Relaxed structures from a DFT study of these cases:
- the reaction ZrI* + F* + HI(g) → ZrI2* + HF(g) at a top Zr atom (originally bonded to already come out onto the surface, 6.4 Å from its site, and has 6 F) on fluorinated monoclinic ZrO2(-111), with 18.0 F per nm²
- the reaction ZrI2* + 2 F* → Zr vacancy + ZrF2I2(g) at a top Zr atom (originally bonded to already come out onto the surface, 6.4 Å from its site, and has 6 F) on fluorinated monoclinic ZrO2(-111), with 18.0 F per nm²
- the reaction Zr* + 4 F* → Zr vacancy + ZrF4(g) at a top Zr atom (originally bonded to already come out onto the surface, 6.4 Å from its site, and has 6 F) on fluorinated monoclinic ZrO2(-111), with 18.0 F per nm²
- the reaction Zr* + 4 F* + 2 HI(g) → Zr vacancy + ZrF2I2(g) + 2 HF(g) at a top Zr atom (originally bonded to already come out onto the surface, 6.4 Å from its site, and has 6 F) on fluorinated monoclinic ZrO2(-111), with 18.0 F per nm²
- a top Zr atom (originally bonded to already come out onto the surface, 6.4 Å from its site, and has 6 F) carrying 1 I (the surface has 1 F fewer) on fluorinated monoclinic ZrO2(-111), with 18.0 F per nm²
- a top Zr atom (originally bonded to already come out onto the surface, 6.4 Å from its site, and has 6 F) carrying 2 I (the surface has 2 F fewer) on fluorinated monoclinic ZrO2(-111), with 18.0 F per nm²

They can include metastable forms and reference structures, such as a clean host or a free molecule. Learned potentials proposed many of the starting structures, and made any amorphous part.

A slab (F46I2O48Zr36), relaxed in r2SCAN+rVV10 with the first 48 atoms held:
132
Lattice="11.9703 0 0 -4.9808 11.1149 0 0 0 30" pbc="T T F"
F 9.416 1.998 6.005
F 3.769 5.708 6.004
F -1.879 9.416 6
F 6.556 1.361 6.582
F 0.907 5.067 6.582
F 7.224 8.771 6.582
F 2.499 2.951 6.812
F 8.819 6.657 6.812
F 3.168 10.36 6.813
F -0.054 2.424 6.918
F 6.268 6.127 6.92
F 0.618 9.832 6.919
F 1.662 0.015 7.116
F 7.983 3.722 7.116
F 2.332 7.427 7.116
F 10.669 0.321 7.457
F 5.018 4.027 7.457
F -0.633 7.733 7.457
Zr 9.733 2.516 7.792
Zr 4.082 6.221 7.793
Zr -1.568 9.925 7.79
O 4.276 0.652 7.855
O -1.375 4.358 7.854
O 4.945 8.062 7.856
Zr 6.382 0.217 8.083
Zr 0.73 3.923 8.081
Zr 7.05 7.628 8.082
Zr 3.832 2.529 8.253
Zr -1.818 6.235 8.253
Zr 4.502 9.94 8.254
F 8.421 0.907 8.529
F 2.77 4.612 8.528
F -2.88 8.319 8.529
Zr 0.496 0.382 8.725
Zr 6.815 4.087 8.724
Zr 1.165 7.793 8.724
F 1.828 2.098 8.913
F 8.149 5.802 8.914
F 2.499 9.507 8.915
O 5.924 2.207 8.965
O 0.273 5.912 8.964
O 6.593 9.617 8.966
O -0.662 2.122 9.224
O 5.658 5.827 9.225
O 0.008 9.533 9.225
O 8.57 3.279 9.473
O 2.92 6.984 9.473
O -2.73 10.69 9.473
O 3.871 3.006 10.186
O -1.796 6.664 10.197
O 4.534 10.395 10.201
O 6.673 0.25 10.497
O 0.979 3.934 10.518
O 7.341 7.659 10.518
O 0.228 0.286 10.844
O 6.555 3.992 10.816
O 0.895 7.717 10.838
Zr 5.557 2.017 11.099
Zr -0.091 5.724 11.141
Zr 6.24 9.415 11.129
O 4.257 0.455 11.242
O 4.906 7.875 11.21
Zr 0.385 9.778 11.334
Zr -0.283 2.346 11.366
O -1.413 4.161 11.406
Zr 6.026 6.069 11.383
Zr 2.96 7.257 11.537
Zr -2.683 10.975 11.533
O 9.679 1.752 11.599
Zr 8.592 3.568 11.555
O 4.099 5.435 11.639
O -1.57 9.161 11.588
Zr 8.431 0.161 11.719
Zr 2.748 3.883 11.724
Zr -2.865 7.589 11.735
O 1.855 1.913 11.991
O 8.104 5.638 12.043
O 2.451 9.343 12.033
O 1.688 5.683 12.304
O 7.276 1.945 12.388
O -3.979 9.396 12.394
O 4.396 2.782 12.67
O -1.161 6.643 12.665
O 5.197 10.345 12.696
O -0.199 2.353 13.37
F 6.104 4.386 13.362
O 6.143 6.79 13.393
O 0.468 10.149 13.406
O 3.371 7.575 13.62
O 2.651 0.064 13.681
O 8.552 3.74 13.777
O 8.108 0.04 13.936
O 2.422 3.726 13.894
O -3.195 7.416 13.869
F 0.857 7.539 14.005
Zr 1.489 1.865 14.134
Zr 7.727 5.619 14.15
Zr 2.17 9.22 14.141
F -0.003 5.053 14.291
F 0.246 0.025 14.388
Zr 4.573 3.435 14.497
F 5.712 1.379 14.589
Zr 7.833 2.065 14.572
Zr -1.164 6.896 14.647
Zr 5.141 10.825 14.632
Zr -3.478 9.362 14.667
F 6.271 8.956 14.764
Zr 1.901 5.643 14.871
O -1.424 8.889 14.941
O 4.07 5.295 14.989
O 9.759 1.634 15.096
Zr 4.878 7.184 15.097
Zr -0.69 10.817 15.135
F 3.428 1.931 15.387
F 3.925 9.344 15.438
F 6.467 3.454 15.525
F 9.399 5.651 15.478
F 6.594 6.022 15.767
F 1.106 9.716 15.79
F 2.693 7.231 15.922
F 0.539 2.044 16.029
F -2.697 10.764 16.036
F 0.202 6.596 16.118
F 8.186 8.383 16.279
F 1.837 4.489 16.371
F 5.921 10.995 16.575
F 4.681 0.293 16.904
F 5.101 7.642 16.927
F -1.45 3.831 16.956
Zr 10.696 1.962 17.075
I 7.845 1.375 17.541
I -0.512 1.575 19.644

A slab (F46I2O48Zr36), relaxed in r2SCAN+rVV10 with the first 48 atoms held:
132
Lattice="11.9703 0 0 -4.9808 11.1149 0 0 0 30" pbc="T T F"
F 9.416 1.998 6.005
F 3.769 5.708 6.004
F -1.879 9.416 6
F 6.556 1.361 6.582
F 0.907 5.067 6.582
F 7.224 8.771 6.582
F 2.499 2.951 6.812
F 8.819 6.657 6.812
F 3.168 10.36 6.813
F -0.054 2.424 6.918
F 6.268 6.127 6.92
F 0.618 9.832 6.919
F 1.662 0.015 7.116
F 7.983 3.722 7.116
F 2.332 7.427 7.116
F 10.669 0.321 7.457
F 5.018 4.027 7.457
F -0.633 7.733 7.457
Zr 9.733 2.516 7.792
Zr 4.082 6.221 7.793
Zr -1.568 9.925 7.79
O 4.276 0.652 7.855
O -1.375 4.358 7.854
O 4.945 8.062 7.856
Zr 6.382 0.217 8.083
Zr 0.73 3.923 8.081
Zr 7.05 7.628 8.082
Zr 3.832 2.529 8.253
Zr -1.818 6.235 8.253
Zr 4.502 9.94 8.254
F 8.421 0.907 8.529
F 2.77 4.612 8.528
F -2.88 8.319 8.529
Zr 0.496 0.382 8.725
Zr 6.815 4.087 8.724
Zr 1.165 7.793 8.724
F 1.828 2.098 8.913
F 8.149 5.802 8.914
F 2.499 9.507 8.915
O 5.924 2.207 8.965
O 0.273 5.912 8.964
O 6.593 9.617 8.966
O -0.662 2.122 9.224
O 5.658 5.827 9.225
O 0.008 9.533 9.225
O 8.57 3.279 9.473
O 2.92 6.984 9.473
O -2.73 10.69 9.473
O 3.846 2.994 10.19
O -1.806 6.631 10.204
O 4.54 10.41 10.188
O 6.643 0.246 10.492
O 0.956 3.909 10.503
O 7.359 7.665 10.523
O 0.243 0.283 10.812
O 6.547 4 10.808
O 0.892 7.724 10.837
Zr 5.538 2.026 11.105
Zr -0.09 5.708 11.132
Zr 6.235 9.407 11.128
O 4.907 7.867 11.159
O 4.239 0.464 11.284
Zr -0.329 2.292 11.342
Zr 6.022 6.07 11.381
Zr 0.39 9.779 11.354
O -1.375 4.112 11.54
Zr 2.959 7.265 11.524
Zr -2.691 10.974 11.539
O 9.657 1.753 11.567
Zr 8.567 3.573 11.563
O 4.094 5.439 11.63
O -1.571 9.175 11.593
Zr 8.405 0.163 11.703
Zr 2.733 3.898 11.729
Zr -2.867 7.596 11.741
O 8.117 5.645 12.029
O 2.474 9.351 12.023
O 1.768 1.974 12.073
O 7.26 1.973 12.348
O 1.685 5.681 12.272
O -3.964 9.438 12.408
O -1.136 6.644 12.646
O 4.37 2.818 12.674
O 5.172 10.306 12.65
F 6.068 4.455 13.332
O -0.322 1.506 13.359
O 6.19 6.862 13.353
O 0.552 10.193 13.41
O 3.407 7.567 13.568
O 2.663 0.09 13.727
O 8.503 3.76 13.749
O 8.19 0.141 13.902
O 2.38 3.737 13.924
O -3.157 7.414 13.867
F 0.913 7.568 13.972
Zr 7.732 5.637 14.14
Zr 2.299 9.25 14.147
Zr 1.514 1.8 14.167
F 0.057 5.035 14.285
Zr 10.411 0.043 14.443
F 5.69 1.439 14.543
Zr 4.534 3.5 14.5
Zr 7.799 2.089 14.589
Zr -1.111 6.876 14.619
F 6.421 9.06 14.701
Zr -3.363 9.332 14.746
O 4.093 5.39 14.948
Zr 1.96 5.714 14.884
O -1.316 8.86 14.871
F 0.533 0.011 15.041
Zr 4.95 7.328 15.037
O 9.711 1.828 15.13
F 4.129 9.434 15.214
Zr -0.569 10.818 15.152
F 3.403 1.953 15.402
F 9.443 5.618 15.429
F 6.419 3.529 15.5
F 6.615 6.106 15.741
F 2.722 7.421 15.844
F 1.196 9.726 15.787
F 0.398 2.336 15.899
F 0.273 6.607 16.093
F -2.384 10.613 16.173
F -3.665 8.314 16.326
F 1.972 4.621 16.429
F 10.647 0.012 16.543
F 4.898 0.428 16.85
F 5.127 7.726 16.883
Zr 10.607 2.092 17.102
F -1.524 3.967 17.188
I 7.787 1.575 17.596
I -0.309 1.47 19.521

A slab (F46I2O48Zr36), relaxed in r2SCAN+rVV10 with the first 48 atoms held:
132
Lattice="11.9703 0 0 -4.9808 11.1149 0 0 0 30" pbc="T T F"
F 9.416 1.998 6.005
F 3.769 5.708 6.004
F -1.879 9.416 6
F 6.556 1.361 6.582
F 0.907 5.067 6.582
F 7.224 8.771 6.582
F 2.499 2.951 6.812
F 8.819 6.657 6.812
F 3.168 10.36 6.813
F -0.054 2.424 6.918
F 6.268 6.127 6.92
F 0.618 9.832 6.919
F 1.662 0.015 7.116
F 7.983 3.722 7.116
F 2.332 7.427 7.116
F 10.669 0.321 7.457
F 5.018 4.027 7.457
F -0.633 7.733 7.457
Zr 9.733 2.516 7.792
Zr 4.082 6.221 7.793
Zr -1.568 9.925 7.79
O 4.276 0.652 7.855
O -1.375 4.358 7.854
O 4.945 8.062 7.856
Zr 6.382 0.217 8.083
Zr 0.73 3.923 8.081
Zr 7.05 7.628 8.082
Zr 3.832 2.529 8.253
Zr -1.818 6.235 8.253
Zr 4.502 9.94 8.254
F 8.421 0.907 8.529
F 2.77 4.612 8.528
F -2.88 8.319 8.529
Zr 0.496 0.382 8.725
Zr 6.815 4.087 8.724
Zr 1.165 7.793 8.724
F 1.828 2.098 8.913
F 8.149 5.802 8.914
F 2.499 9.507 8.915
O 5.924 2.207 8.965
O 0.273 5.912 8.964
O 6.593 9.617 8.966
O -0.662 2.122 9.224
O 5.658 5.827 9.225
O 0.008 9.533 9.225
O 8.57 3.279 9.473
O 2.92 6.984 9.473
O -2.73 10.69 9.473
O 3.851 2.982 10.195
O -1.8 6.663 10.203
O 4.53 10.367 10.188
O 6.65 0.259 10.507
O 0.999 3.957 10.53
O 7.342 7.623 10.524
O 0.221 0.285 10.837
O 6.553 3.999 10.845
O 0.888 7.701 10.835
Zr -0.083 5.729 11.123
Zr 6.25 9.416 11.119
Zr 5.52 2.04 11.153
O 4.234 0.458 11.27
Zr -0.29 2.368 11.344
O -1.41 4.17 11.341
Zr 6.038 6.06 11.349
O 4.929 7.873 11.29
Zr 0.384 9.788 11.344
Zr 8.608 3.545 11.547
Zr 2.957 7.277 11.539
Zr -2.694 10.941 11.543
O 9.706 1.743 11.574
O 4.07 5.46 11.562
O -1.56 9.133 11.606
Zr 8.423 0.159 11.69
Zr 2.8 3.89 11.759
Zr -2.877 7.566 11.768
O 1.766 1.907 12.008
O 2.419 9.34 12.018
O 8.127 5.575 12.094
O 7.296 1.977 12.393
O 1.68 5.692 12.386
O -3.966 9.346 12.359
O 5.19 10.339 12.644
O 4.46 2.913 12.699
O -1.174 6.614 12.679
O -0.283 2.627 13.416
O 6.079 6.323 13.394
O 0.485 10.239 13.422
O 2.66 0.08 13.647
O 3.331 7.599 13.619
O 8.889 3.691 13.808
O 3.162 11.104 13.793
F 0.21 0.091 13.929
O 2.367 3.705 13.884
O -3.244 7.379 13.933
F 0.815 7.624 13.864
Zr 1.511 1.819 14.092
F 6.395 3.802 14.212
Zr 7.781 5.518 14.208
Zr 2.176 9.295 14.183
F 6.245 8.696 14.345
F -0.069 4.969 14.373
F 5.541 1.492 14.63
Zr 7.69 1.929 14.611
Zr -1.146 7.091 14.599
Zr 5.217 10.796 14.582
Zr 1.949 5.772 14.707
Zr 4.356 3.443 14.75
O 4.017 5.396 14.822
Zr -3.667 9.384 14.796
O -1.566 8.979 14.929
O 9.762 1.551 15.03
Zr 4.876 7.191 15.105
Zr -0.737 10.845 15.128
Zr -1.34 3.382 15.22
F 3.194 1.834 15.414
F -2.269 5.544 15.396
F 4.004 9.35 15.422
F 0.365 2.115 15.739
F 6.646 6.16 15.766
F 0.927 9.522 15.756
F 2.682 7.314 15.881
F 7.44 0.6 16.036
F 0.26 6.692 15.99
F 6.551 10.353 16.033
F -2.853 10.816 16.004
F 2 4.594 16.214
F 8.182 8.261 16.321
F 4.953 3.398 16.556
F 4.573 0.21 16.92
F 5.045 7.586 16.945
I 7.982 3.537 16.952
I -0.603 4.007 17.862

A slab (F46I2O48Zr36), relaxed in r2SCAN+rVV10 with the first 48 atoms held:
132
Lattice="11.9703 0 0 -4.9808 11.1149 0 0 0 30" pbc="T T F"
F 9.416 1.998 6.005
F 3.769 5.708 6.004
F -1.879 9.416 6
F 6.556 1.361 6.582
F 0.907 5.067 6.582
F 7.224 8.771 6.582
F 2.499 2.951 6.812
F 8.819 6.657 6.812
F 3.168 10.36 6.813
F -0.054 2.424 6.918
F 6.268 6.127 6.92
F 0.618 9.832 6.919
F 1.662 0.015 7.116
F 7.983 3.722 7.116
F 2.332 7.427 7.116
F 10.669 0.321 7.457
F 5.018 4.027 7.457
F -0.633 7.733 7.457
Zr 9.733 2.516 7.792
Zr 4.082 6.221 7.793
Zr -1.568 9.925 7.79
O 4.276 0.652 7.855
O -1.375 4.358 7.854
O 4.945 8.062 7.856
Zr 6.382 0.217 8.083
Zr 0.73 3.923 8.081
Zr 7.05 7.628 8.082
Zr 3.832 2.529 8.253
Zr -1.818 6.235 8.253
Zr 4.502 9.94 8.254
F 8.421 0.907 8.529
F 2.77 4.612 8.528
F -2.88 8.319 8.529
Zr 0.496 0.382 8.725
Zr 6.815 4.087 8.724
Zr 1.165 7.793 8.724
F 1.828 2.098 8.913
F 8.149 5.802 8.914
F 2.499 9.507 8.915
O 5.924 2.207 8.965
O 0.273 5.912 8.964
O 6.593 9.617 8.966
O -0.662 2.122 9.224
O 5.658 5.827 9.225
O 0.008 9.533 9.225
O 8.57 3.279 9.473
O 2.92 6.984 9.473
O -2.73 10.69 9.473
O 3.845 2.958 10.203
O -1.82 6.664 10.203
O 4.531 10.372 10.212
O 6.665 0.252 10.534
O 0.982 3.874 10.503
O 7.358 7.654 10.578
O 0.245 0.308 10.823
O 6.553 3.992 10.826
O 0.867 7.721 10.823
Zr 5.569 2.013 11.11
Zr -0.086 5.723 11.134
Zr 6.19 9.436 11.174
O 4.237 0.458 11.286
Zr -0.287 2.349 11.275
O -1.404 4.155 11.331
O 4.942 7.849 11.257
Zr 0.401 9.764 11.341
Zr 6.05 6.063 11.382
O 9.731 1.756 11.52
Zr 8.608 3.557 11.487
Zr 2.955 7.228 11.541
Zr -2.671 10.973 11.515
O 4.129 5.4 11.635
O -1.587 9.16 11.626
Zr 8.461 0.162 11.792
Zr 2.765 3.889 11.796
Zr -2.869 7.553 11.789
O 2.454 9.301 11.999
O 8.083 5.582 12.131
O 1.703 5.67 12.134
O 1.765 1.869 12.16
O 7.356 1.992 12.381
O -3.978 9.441 12.399
O 4.464 2.806 12.668
O -1.184 6.61 12.687
O 5.217 10.371 12.748
F -0.174 2.753 13.347
O 0.499 10.196 13.372
O 6.038 6.415 13.475
F 8.943 3.76 13.626
O 3.489 7.584 13.575
O 2.651 0.018 13.865
O 2.506 3.764 13.948
O -3.272 7.433 13.938
O 3.08 11.085 13.855
F 0.813 7.672 13.987
Zr 2.231 9.191 14.12
O 6.484 3.859 14.158
F 9.868 1.692 14.307
Zr 1.439 1.817 14.267
F 0.18 5.174 14.313
Zr 7.76 5.454 14.299
Zr -3.54 9.451 14.515
O 0.222 0.212 14.62
Zr 7.693 2.047 14.645
Zr 4.618 3.306 14.558
F 6.26 8.851 14.601
Zr -1.091 6.992 14.654
Zr 5.157 10.877 14.809
O 5.74 1.516 15.015
O -1.525 8.953 14.972
Zr 4.818 7.046 15.05
Zr -0.532 10.907 15.065
O 4.097 5.153 15.328
F -2.398 5.614 15.431
F 3.92 9.243 15.41
F 3.277 1.833 15.453
Zr 1.858 5.182 15.537
F 0.922 3.081 15.767
F 1.157 9.814 15.786
F 6.711 6.153 15.86
F 2.663 7.092 15.858
F 8.112 3.459 15.967
F 8.578 0.773 16.075
F 0.196 6.516 16.232
F -3.968 9.112 16.443
F 5.774 10.477 16.725
F 5.302 7.843 16.9
F -1.135 10.832 16.869
F 2.124 4.681 17.318
Zr 6.542 9.092 18.203
F -4.358 10.529 18.774
I 7.988 6.942 19.088
I 4.479 9.317 19.949

A slab (F46I2O48Zr36), relaxed in r2SCAN+rVV10 with the first 48 atoms held:
132
Lattice="11.9703 0 0 -4.9808 11.1149 0 0 0 30" pbc="T T F"
F 9.416 1.998 6.005
F 3.769 5.708 6.004
F -1.879 9.416 6
F 6.556 1.361 6.582
F 0.907 5.067 6.582
F 7.224 8.771 6.582
F 2.499 2.951 6.812
F 8.819 6.657 6.812
F 3.168 10.36 6.813
F -0.054 2.424 6.918
F 6.268 6.127 6.92
F 0.618 9.832 6.919
F 1.662 0.015 7.116
F 7.983 3.722 7.116
F 2.332 7.427 7.116
F 10.669 0.321 7.457
F 5.018 4.027 7.457
F -0.633 7.733 7.457
Zr 9.733 2.516 7.792
Zr 4.082 6.221 7.793
Zr -1.568 9.925 7.79
O 4.276 0.652 7.855
O -1.375 4.358 7.854
O 4.945 8.062 7.856
Zr 6.382 0.217 8.083
Zr 0.73 3.923 8.081
Zr 7.05 7.628 8.082
Zr 3.832 2.529 8.253
Zr -1.818 6.235 8.253
Zr 4.502 9.94 8.254
F 8.421 0.907 8.529
F 2.77 4.612 8.528
F -2.88 8.319 8.529
Zr 0.496 0.382 8.725
Zr 6.815 4.087 8.724
Zr 1.165 7.793 8.724
F 1.828 2.098 8.913
F 8.149 5.802 8.914
F 2.499 9.507 8.915
O 5.924 2.207 8.965
O 0.273 5.912 8.964
O 6.593 9.617 8.966
O -0.662 2.122 9.224
O 5.658 5.827 9.225
O 0.008 9.533 9.225
O 8.57 3.279 9.473
O 2.92 6.984 9.473
O -2.73 10.69 9.473
O 3.841 2.969 10.19
O -1.82 6.661 10.204
O 4.532 10.38 10.209
O 6.658 0.239 10.515
O 0.976 3.877 10.494
O 7.366 7.638 10.58
O 0.248 0.306 10.821
O 6.551 3.998 10.826
O 0.88 7.736 10.825
Zr 5.566 2.012 11.103
Zr -0.086 5.722 11.126
Zr 6.208 9.424 11.144
O 4.232 0.458 11.28
Zr -0.291 2.35 11.276
O -1.4 4.149 11.35
O 4.951 7.852 11.256
Zr 0.402 9.767 11.342
Zr 6.056 6.054 11.403
Zr 8.595 3.548 11.5
Zr 2.962 7.242 11.545
Zr -2.671 10.974 11.519
O 9.73 1.748 11.563
O 4.128 5.414 11.64
O -1.586 9.162 11.634
Zr 8.442 0.173 11.787
Zr 2.76 3.901 11.77
Zr -2.866 7.541 11.799
O 2.472 9.328 12.021
O 1.704 5.683 12.119
O 1.736 1.89 12.161
O 8.103 5.557 12.163
O 7.327 1.973 12.34
O -3.972 9.43 12.395
O 4.428 2.815 12.629
O -1.163 6.625 12.674
O 5.246 10.377 12.714
F -0.292 2.603 13.384
O 0.532 10.222 13.372
O 6.044 6.404 13.484
F 8.956 3.654 13.628
O 3.502 7.616 13.58
O 2.669 0.03 13.848
O 8.149 0.04 13.912
O 2.479 3.776 13.925
O -3.253 7.418 13.948
F 0.841 7.693 13.98
O 6.448 3.861 14.106
Zr 2.245 9.225 14.138
Zr 1.431 1.828 14.261
F 0.19 5.177 14.286
Zr 7.772 5.406 14.349
Zr 4.576 3.318 14.516
Zr -3.501 9.435 14.511
O 0.26 0.175 14.585
Zr -1.068 6.997 14.636
F 6.278 8.831 14.581
Zr 7.639 2.086 14.738
Zr 5.244 10.824 14.713
O 5.639 1.545 14.925
F 9.835 1.668 14.895
Zr 4.822 7.043 15.049
O -1.505 8.956 14.96
Zr -0.534 10.93 15.061
O 4.078 5.164 15.321
F -2.337 5.605 15.407
F 3.939 9.284 15.412
F 3.226 1.869 15.466
Zr 1.856 5.195 15.535
F 0.895 3.101 15.743
F 1.15 9.826 15.79
F 8.043 3.747 15.889
F 6.715 6.185 15.866
F 2.669 7.113 15.857
F 0.216 6.514 16.219
F 7.826 1.075 16.361
F -3.988 9.156 16.434
F 5.716 10.533 16.689
F -1.188 10.846 16.847
F 5.302 7.875 16.888
F 2.12 4.676 17.31
Zr 6.502 9.161 18.188
F -4.405 10.612 18.734
I 7.935 7.029 19.132
I 4.408 9.417 19.889

A slab (F46I2O48Zr36), relaxed in r2SCAN+rVV10 with the first 48 atoms held:
132
Lattice="11.9703 0 0 -4.9808 11.1149 0 0 0 30" pbc="T T F"
F 9.416 1.998 6.005
F 3.769 5.708 6.004
F -1.879 9.416 6
F 6.556 1.361 6.582
F 0.907 5.067 6.582
F 7.224 8.771 6.582
F 2.499 2.951 6.812
F 8.819 6.657 6.812
F 3.168 10.36 6.813
F -0.054 2.424 6.918
F 6.268 6.127 6.92
F 0.618 9.832 6.919
F 1.662 0.015 7.116
F 7.983 3.722 7.116
F 2.332 7.427 7.116
F 10.669 0.321 7.457
F 5.018 4.027 7.457
F -0.633 7.733 7.457
Zr 9.733 2.516 7.792
Zr 4.082 6.221 7.793
Zr -1.568 9.925 7.79
O 4.276 0.652 7.855
O -1.375 4.358 7.854
O 4.945 8.062 7.856
Zr 6.382 0.217 8.083
Zr 0.73 3.923 8.081
Zr 7.05 7.628 8.082
Zr 3.832 2.529 8.253
Zr -1.818 6.235 8.253
Zr 4.502 9.94 8.254
F 8.421 0.907 8.529
F 2.77 4.612 8.528
F -2.88 8.319 8.529
Zr 0.496 0.382 8.725
Zr 6.815 4.087 8.724
Zr 1.165 7.793 8.724
F 1.828 2.098 8.913
F 8.149 5.802 8.914
F 2.499 9.507 8.915
O 5.924 2.207 8.965
O 0.273 5.912 8.964
O 6.593 9.617 8.966
O -0.662 2.122 9.224
O 5.658 5.827 9.225
O 0.008 9.533 9.225
O 8.57 3.279 9.473
O 2.92 6.984 9.473
O -2.73 10.69 9.473
O 3.822 2.948 10.22
O -1.809 6.627 10.206
O 4.527 10.393 10.197
O 6.638 0.248 10.536
O 0.994 3.902 10.528
O 7.355 7.634 10.542
O 0.24 0.304 10.822
O 6.553 4.007 10.817
O 0.886 7.706 10.835
Zr 6.206 9.425 11.13
Zr 5.514 2.056 11.171
Zr -0.057 5.711 11.15
O 4.934 7.866 11.24
Zr -0.258 2.354 11.284
Zr 6.036 6.061 11.338
Zr 0.4 9.767 11.333
O 4.238 0.458 11.373
O -1.386 4.149 11.401
Zr 8.619 3.532 11.483
Zr 2.96 7.225 11.538
Zr -2.684 10.977 11.531
O 9.733 1.743 11.557
O 4.1 5.433 11.563
O -1.597 9.151 11.57
Zr 8.427 0.172 11.758
Zr -2.848 7.551 11.752
Zr 2.812 3.868 11.881
O 2.467 9.328 12.004
O 1.754 1.888 12.146
O 8.094 5.549 12.116
O 7.336 2.006 12.322
O 1.707 5.663 12.266
O -3.98 9.403 12.353
O 4.511 2.952 12.729
O -1.15 6.645 12.686
O 5.2 10.361 12.689
F -0.327 2.501 13.374
O 6.016 6.389 13.413
O 0.459 9.994 13.388
O 3.467 7.605 13.573
F 8.852 3.669 13.717
O -2.331 11.05 13.822
O 8.081 0.022 13.91
O -3.272 7.405 13.888
O 2.389 3.703 14.057
F 0.904 7.488 14.115
Zr 2.222 9.189 14.123
Zr 7.685 5.492 14.205
Zr 1.415 1.769 14.323
F 0.031 5.055 14.339
O 0.244 0.054 14.481
F 6.269 8.786 14.513
Zr -3.519 9.398 14.479
Zr 7.538 2.002 14.637
O 6.538 3.84 14.554
O 5.632 1.377 14.717
Zr -1.167 6.93 14.67
Zr 5.266 10.837 14.669
F 9.729 1.633 14.919
Zr 4.53 3.33 14.876
O -1.538 8.878 14.991
O 4.031 5.332 15.086
Zr 4.845 7.146 15.064
Zr -0.558 10.86 15.059
Zr 1.863 5.517 15.176
F 9.444 5.563 15.431
F 3.975 9.306 15.357
F 3.214 1.689 15.451
F 6.724 6.305 15.8
F 1.211 9.852 15.791
F 0.565 2.431 15.88
F 2.729 7.28 15.931
F 0.144 6.555 16.21
F -4.028 9.107 16.4
F 7.727 1.873 16.513
F 5.705 10.543 16.649
F 4.883 3.242 16.741
F 1.938 4.558 16.766
F 5.299 7.931 16.919
F -1.085 10.747 16.875
Zr 6.557 9.234 18.186
I 1.04 0.243 19.043
I 7.885 7.064 19.18
F 5.054 9.382 19.293

A slab (F46I2O48Zr36), relaxed in r2SCAN+rVV10 with the first 48 atoms held:
132
Lattice="11.9703 0 0 -4.9808 11.1149 0 0 0 30" pbc="T T F"
F 9.416 1.998 6.005
F 3.769 5.708 6.004
F -1.879 9.416 6
F 6.556 1.361 6.582
F 0.907 5.067 6.582
F 7.224 8.771 6.582
F 2.499 2.951 6.812
F 8.819 6.657 6.812
F 3.168 10.36 6.813
F -0.054 2.424 6.918
F 6.268 6.127 6.92
F 0.618 9.832 6.919
F 1.662 0.015 7.116
F 7.983 3.722 7.116
F 2.332 7.427 7.116
F 10.669 0.321 7.457
F 5.018 4.027 7.457
F -0.633 7.733 7.457
Zr 9.733 2.516 7.792
Zr 4.082 6.221 7.793
Zr -1.568 9.925 7.79
O 4.276 0.652 7.855
O -1.375 4.358 7.854
O 4.945 8.062 7.856
Zr 6.382 0.217 8.083
Zr 0.73 3.923 8.081
Zr 7.05 7.628 8.082
Zr 3.832 2.529 8.253
Zr -1.818 6.235 8.253
Zr 4.502 9.94 8.254
F 8.421 0.907 8.529
F 2.77 4.612 8.528
F -2.88 8.319 8.529
Zr 0.496 0.382 8.725
Zr 6.815 4.087 8.724
Zr 1.165 7.793 8.724
F 1.828 2.098 8.913
F 8.149 5.802 8.914
F 2.499 9.507 8.915
O 5.924 2.207 8.965
O 0.273 5.912 8.964
O 6.593 9.617 8.966
O -0.662 2.122 9.224
O 5.658 5.827 9.225
O 0.008 9.533 9.225
O 8.57 3.279 9.473
O 2.92 6.984 9.473
O -2.73 10.69 9.473
O 3.827 2.943 10.208
O -1.818 6.653 10.203
O 4.527 10.383 10.203
O 6.653 0.233 10.503
O 0.975 3.878 10.505
O 7.352 7.653 10.541
O 0.239 0.301 10.834
O 6.553 3.997 10.829
O 0.876 7.728 10.83
Zr 5.555 2.014 11.087
Zr -0.089 5.716 11.124
Zr 6.224 9.42 11.134
O 4.243 0.472 11.326
Zr -0.29 2.343 11.289
Zr 6.026 6.061 11.333
O 4.943 7.861 11.275
O -1.394 4.136 11.378
Zr 0.385 9.773 11.359
O 4.079 5.428 11.534
Zr 2.943 7.23 11.536
Zr -2.68 10.963 11.544
O 9.718 1.736 11.602
Zr 8.607 3.559 11.56
O -1.583 9.148 11.598
Zr 8.43 0.146 11.761
Zr 2.756 3.907 11.798
Zr -2.872 7.561 11.785
O 2.442 9.331 12.035
O 8.064 5.619 12.091
O 1.759 1.893 12.155
O 1.685 5.674 12.154
O 7.287 1.945 12.335
O -3.983 9.398 12.4
O 4.576 2.997 12.667
O -1.186 6.593 12.679
O 5.197 10.343 12.688
F -0.273 2.504 13.409
O 5.922 6.18 13.445
O 0.469 10.137 13.43
O 3.475 7.58 13.572
O 8.743 3.696 13.687
O -2.294 11.092 13.697
O 8.131 0.027 13.95
O 2.463 3.733 13.936
O -3.255 7.404 13.933
F 0.815 7.584 14.027
Zr 2.187 9.161 14.144
Zr 7.739 5.446 14.211
Zr 1.476 1.715 14.26
F 0.105 5.06 14.317
O 0.218 0.1 14.488
Zr 7.777 2.095 14.541
F 6.209 8.743 14.495
F 5.657 1.374 14.611
Zr 4.578 3.34 14.581
Zr -1.121 6.87 14.65
Zr -3.526 9.432 14.611
Zr 5.231 10.738 14.672
O 6.514 3.775 14.785
F 9.833 1.595 14.996
Zr 4.773 6.993 15.049
O -1.486 8.828 15.049
Zr -0.656 10.723 15.195
O 4.016 5.125 15.349
F 3.374 1.831 15.378
F 3.896 9.24 15.409
Zr 1.801 5.127 15.546
F -2.486 5.567 15.488
F 0.962 2.97 15.771
F 6.706 6.251 15.79
F 2.625 7.051 15.848
F 1.123 9.642 15.814
F -2.665 10.778 16.047
F 0.161 6.402 16.247
F 7.645 1.772 16.411
F 7.803 8.742 16.406
F 5.758 10.413 16.629
F 4.742 0.295 16.913
F 5.171 7.768 16.908
F 2.077 4.631 17.325
Zr 6.447 9.009 18.176
F -4.359 10.397 18.678
I 7.664 6.845 19.316
I 4.29 9.544 19.742
